Relaxed surfaces of Hf3ZrO8 (P-1)

Miller indices refer to the conventional cell with roughly a = 5.2 Å, b = 5.3 Å, c = 10.4 Å, alpha = 89.9°, beta = 89.9°, gamma = 80.2°. A slab's termination, or an adsorbate's site, needn't be the most stable one. Unless it was free, the lattice is the bulk crystal's, which may come from another functional.

A (11-2) slab (24 Hf, 64 O and 8 Zr atoms), relaxed in r2SCAN:
96
Lattice="6.7424 0 0 0.2755 13.0902 0 0 0 26.9527" pbc="T T F"
O 6.674 4.567 7.503
O 3.474 11.1 7.501
O 0.467 11.975 7.946
O 3.718 5.424 7.956
O 1.683 2.195 8.05
O 5.195 8.769 8.072
Zr 1.688 4.46 8.373
O 1.547 6.585 8.428
Hf 5.227 11.006 8.415
O 4.781 0.024 8.466
O 5.398 2.409 8.63
O 2.168 8.95 8.638
Hf 0.041 0.825 8.669
Hf 3.552 7.365 8.669
Hf 5.307 4.466 8.94
Zr 2.098 11.02 8.903
Hf 3.467 1.525 8.96
Hf 0.237 8.072 8.962
O 2.007 0.091 9.468
O 5.522 6.626 9.454
O 3.318 3.508 9.652
O 6.818 10.063 9.657
O 0.492 4.313 9.987
O 4.028 10.883 9.999
O 6.554 0.566 10.633
O 3.3 7.1 10.625
O 3.749 1.273 11.019
O 0.534 7.817 11.015
O 5.058 4.682 11.226
O 1.828 11.243 11.25
Hf 1.756 0.333 11.57
Zr 5.267 6.883 11.572
O 1.588 2.381 11.744
O 5.095 8.934 11.725
Hf 3.537 3.325 11.779
Hf 0.311 9.872 11.78
Hf 0.278 3.951 11.981
Hf 3.784 10.501 11.985
O 2.223 4.864 12.07
O 5.734 11.406 12.086
Zr 5.265 0.341 12.264
Hf 2.032 6.883 12.261
O 2.278 9.081 12.549
O 5.509 2.553 12.568
O 6.803 5.974 12.764
O 3.556 12.527 12.772
O 0.449 0.189 13.135
O 3.943 6.726 13.128
O 3.357 2.957 13.825
O 6.85 9.494 13.817
O 0.496 3.709 14.188
O 4.019 10.246 14.181
O 5.021 0.602 14.404
O 1.79 7.13 14.385
Hf 5.268 2.8 14.692
Zr 2.034 9.343 14.689
O 5.077 4.819 14.883
O 1.841 11.367 14.866
Hf 0.28 5.732 14.972
Hf 3.791 12.272 14.968
O 2.204 0.749 15.228
Hf 3.762 6.358 15.173
O 5.712 7.302 15.209
Hf 0.521 12.902 15.173
Zr 2.032 2.8 15.381
Hf 5.543 9.35 15.383
O 2.241 5.001 15.727
O 5.747 11.53 15.702
O 6.765 1.866 15.937
O 3.55 8.41 15.934
O 3.999 2.583 16.327
O 0.745 9.117 16.32
O 6.808 5.37 16.965
O 3.547 11.891 16.954
O 3.981 6.175 17.3
O 0.757 12.711 17.295
O 1.777 3.057 17.498
O 5.292 9.592 17.485
Hf 0.32 1.611 17.991
Hf 1.993 5.217 18.013
Hf 3.832 8.158 17.993
Zr 5.477 11.753 18.05
O 5.131 0.733 18.315
Hf 3.748 2.318 18.284
O 1.902 7.274 18.323
Hf 0.516 8.858 18.284
O 5.752 3.098 18.525
O 2.518 9.659 18.487
Hf 2.348 11.767 18.538
Zr 5.612 5.223 18.579
O 2.105 0.914 18.88
O 5.617 7.488 18.902
O 3.581 4.259 18.996
O 0.366 10.798 19.007
O 0.626 5.116 19.449
O 4.101 11.673 19.452

A (1-12) slab (24 Hf, 64 O and 8 Zr atoms), relaxed in r2SCAN:
96
Lattice="7.9578 0 0 0.2519 12.3776 0 0 0 25.8641" pbc="T T F"
O 2.861 4.317 7.591
O 6.94 10.525 7.62
O 7.078 1.063 7.931
O 3.809 1.506 7.869
O 3.22 7.269 7.925
O 7.905 7.684 7.875
O 5.964 4.459 8.136
O 2.07 10.648 8.126
Zr 4.121 5.51 8.517
Hf 0.27 11.698 8.54
Hf 5.671 2.246 8.615
Hf 1.803 8.439 8.62
Hf 2.351 2.804 8.798
Hf 6.45 8.994 8.798
Hf 7.551 5.789 8.884
Zr 3.705 11.975 8.861
O 1.682 0.758 9.193
O 0.693 4.038 9.239
O 5.799 6.944 9.205
O 4.775 10.207 9.258
O 4.006 3.499 9.72
O 8.109 9.683 9.717
O 5.024 0.628 9.845
O 1.169 6.813 9.844
O 6.642 2.535 10.389
O 2.771 8.735 10.398
O 3.783 5.902 10.592
O 7.887 12.095 10.579
O 7.03 5.383 10.818
O 3.167 11.562 10.818
O 1.941 2.566 11.001
O 6.022 8.759 11.001
Zr 0.117 3.635 11.319
Hf 4.214 9.826 11.312
Hf 1.476 0.519 11.434
Hf 5.575 6.71 11.436
Hf 6.01 0.903 11.602
Hf 2.155 7.09 11.599
Hf 3.567 3.966 11.713
Zr 7.668 10.146 11.719
O 1.732 5.044 12.036
O 5.814 11.234 12.034
O 4.61 2.249 12.186
O 0.744 8.424 12.204
O 3.99 7.866 12.448
O 7.852 1.669 12.463
O 4.978 5.052 12.665
O 1.115 11.251 12.675
O 2.542 0.672 13.19
O 6.637 6.872 13.199
O 7.624 4.057 13.416
O 3.763 10.254 13.401
O 2.913 3.5 13.66
O 7.005 9.674 13.678
O 5.8 0.689 13.83
O 1.924 6.879 13.829
Zr 3.947 1.777 14.145
Hf 8.047 7.958 14.151
Hf 1.502 4.833 14.265
Hf 5.604 11.02 14.262
Hf 6.039 5.213 14.428
Hf 2.181 11.404 14.43
Zr 3.54 8.288 14.545
Hf 7.401 2.097 14.553
O 5.593 3.164 14.863
O 1.715 9.357 14.863
O 0.49 0.361 15.046
O 4.585 6.54 15.046
O 7.832 6.021 15.272
O 3.979 12.206 15.285
O 0.886 3.188 15.466
O 4.972 9.388 15.475
O 2.488 5.11 16.02
O 6.59 11.296 16.019
O 3.505 2.24 16.148
O 7.608 8.425 16.144
O 6.839 1.716 16.606
O 2.964 7.885 16.625
O 5.815 4.979 16.659
O 1.974 11.166 16.671
Hf 4.064 6.135 16.98
Zr 8.162 12.326 17.003
Hf 5.165 2.929 17.066
Hf 1.305 9.119 17.066
Hf 1.854 3.484 17.244
Hf 5.943 9.677 17.249
Hf 3.387 0.225 17.324
Zr 7.493 6.413 17.347
O 1.587 1.275 17.738
O 5.65 7.465 17.728
O 0.436 4.654 17.939
O 4.536 10.86 17.933
O 3.71 4.239 17.989
O 7.806 10.417 17.995
O 4.674 1.398 18.244
O 0.796 7.607 18.273

A (-112) slab (24 Hf, 64 O and 8 Zr atoms), relaxed in r2SCAN:
96
Lattice="7.9578 0 0 -0.2201 12.3815 0 0 0 25.8603" pbc="T T F"
O 4.925 5.653 7.59
O 0.822 11.843 7.604
O 1.978 2.303 7.872
O 5.271 2.749 7.934
O 5.872 8.503 7.867
O 1.192 8.915 7.937
O 0.046 5.512 8.133
O 3.91 11.673 8.12
Hf 2.094 10.66 8.544
Zr 3.863 1.554 8.59
Hf 6.201 4.487 8.555
Hf 7.727 7.747 8.615
Hf 0.532 0.97 8.79
Zr 4.392 7.162 8.767
Hf 1.632 4.188 8.887
Hf 5.5 10.385 8.878
O 7.824 3.039 9.194
O 2.728 5.93 9.247
O 3.747 9.236 9.213
O 6.592 12.135 9.242
O 2.185 0.279 9.719
O 6.068 6.468 9.714
O 7.081 9.353 9.84
O 3.196 3.165 9.85
O 4.823 1.253 10.393
O 0.74 7.431 10.386
O 5.809 4.084 10.581
O 1.741 10.274 10.58
O 1.107 4.611 10.821
O 4.987 10.793 10.822
O 0.106 1.199 10.995
O 3.98 7.398 11.003
Hf 6.251 0.146 11.313
Hf 2.167 6.339 11.315
Zr 7.616 3.264 11.441
Hf 3.533 9.455 11.433
Hf 4.184 2.875 11.598
Zr 0.099 9.072 11.604
Hf 5.597 6.019 11.71
Hf 1.514 12.21 11.71
O 3.759 4.934 12.024
O 7.635 11.138 12.037
O 2.773 1.539 12.192
O 6.654 7.716 12.199
O 6.02 2.101 12.463
O 1.957 8.294 12.464
O 6.989 4.921 12.678
O 2.918 11.105 12.656
O 0.723 3.111 13.204
O 4.609 9.295 13.182
O 1.684 5.922 13.397
O 5.579 12.115 13.397
O 1.088 0.296 13.669
O 4.945 6.5 13.661
O 3.964 3.078 13.823
O -0.118 9.282 13.836
Hf 2.127 2.006 14.15
Hf 6.002 8.197 14.151
Zr 3.542 5.144 14.257
Hf 7.414 11.341 14.262
Hf 0.107 4.761 14.427
Zr 3.983 10.952 14.419
Hf 5.568 1.689 14.547
Hf 1.474 7.877 14.545
O 3.755 0.635 14.866
O 7.619 6.818 14.858
O 6.612 3.423 15.038
O 2.534 9.605 15.039
O 1.9 3.942 15.281
O 5.79 10.132 15.279
O 6.996 0.582 15.467
O 2.901 6.785 15.474
O 4.518 4.863 16.02
O 0.445 11.051 16.01
O 1.676 1.555 16.141
O 5.53 7.748 16.146
O 5.006 2.081 16.619
O 7.852 4.98 16.648
O 0.913 8.286 16.613
O 3.775 11.177 16.666
Hf 6.099 3.832 16.982
Hf 2.008 10.028 16.973
Hf 3.329 0.864 17.071
Zr 7.207 7.054 17.093
Hf 3.872 6.469 17.245
Zr -0.002 0.281 17.27
Hf 1.547 3.556 17.316
Hf 5.398 9.729 17.305
O 7.688 2.543 17.74
O 3.595 8.704 17.727
O 2.449 5.301 17.923
O 6.327 11.467 17.926
O 5.727 5.713 17.994
O 1.663 11.913 17.988
O 2.819 2.373 18.256
O 6.674 8.563 18.27

A (111) slab (18 Hf, 48 O and 6 Zr atoms), relaxed in r2SCAN with the first 29 atoms held:
72
Lattice="6.7424 0 0 3.2288 11.1146 0 0 0 26.898" pbc="T T F"
Hf 5.272 4.74 11.261
Zr 2.022 4.14 11.602
O 8.956 8.067 11.643
O 2.277 0.183 11.787
O 7.253 5.663 11.776
Hf 7.029 1.201 12.027
O 3.977 3.309 11.967
Hf 3.778 1.412 12.692
O 3.316 10.419 12.752
O 1.787 2.43 12.932
O 6.783 8.065 12.942
O 5.08 5.661 13.076
Zr 5.271 9.588 13.117
O 5.727 1.787 13.503
Hf 8.764 8.988 13.458
O 7.265 10.51 13.627
O 2.275 5.024 13.667
O 3.957 8.159 13.815
Hf 7.027 6.052 13.888
Hf 3.777 6.259 14.546
O 6.846 4.152 14.619
O 3.539 1.8 14.807
O 8.529 7.286 14.767
O 5.077 10.524 14.931
Hf 2.04 3.323 14.977
Zr 5.533 2.723 15.317
O 5.724 6.65 15.358
O 4.021 4.246 15.492
O 9.016 9.881 15.502
O 1.68 2.771 7.59
O 5.509 1.368 8.13
Hf 3.455 2.488 8.507
O 3.235 0.543 8.882
Hf 6.929 2.633 8.957
O 5.086 3.683 9.127
O 3.438 9.486 9.184
O 8.431 7.066 9.366
Zr 8.537 10.895 9.395
O 7.085 9.446 9.774
O 0.521 0.814 9.936
Hf 5.193 10.374 9.897
O 2.251 2.951 9.977
O 5.428 6.49 10.036
Hf 3.446 7.446 10.196
Hf 7.041 7.568 10.699
O 3.316 5.519 10.92
O 6.762 3.201 11.065
O 5.014 8.753 11.126
O 5.047 0.721 11.169
O 0.756 1.886 15.734
Hf 7.01 10.898 15.749
Hf 3.797 11.041 16.518
O 1.737 4.479 16.646
O 3.541 6.621 16.605
O 6.876 9.05 16.61
O 5.293 0.968 16.685
Zr 8.831 8.125 16.721
Hf 5.521 7.543 17.146
O 2.518 0.315 17.271
O 3.943 8.996 17.328
O 5.769 3.599 17.362
Hf 3.76 4.748 17.625
O 7.531 6.962 17.739
O 3.475 2.747 17.841
Hf 7.366 4.859 18.236
O 5.37 5.906 18.365
O 0.328 0.539 18.502
Hf 5.567 1.9 18.569
Zr 2.284 1.58 18.855
O 2.438 5.088 19.044
O 7.347 2.952 19.253
O 4.059 1.218 19.744
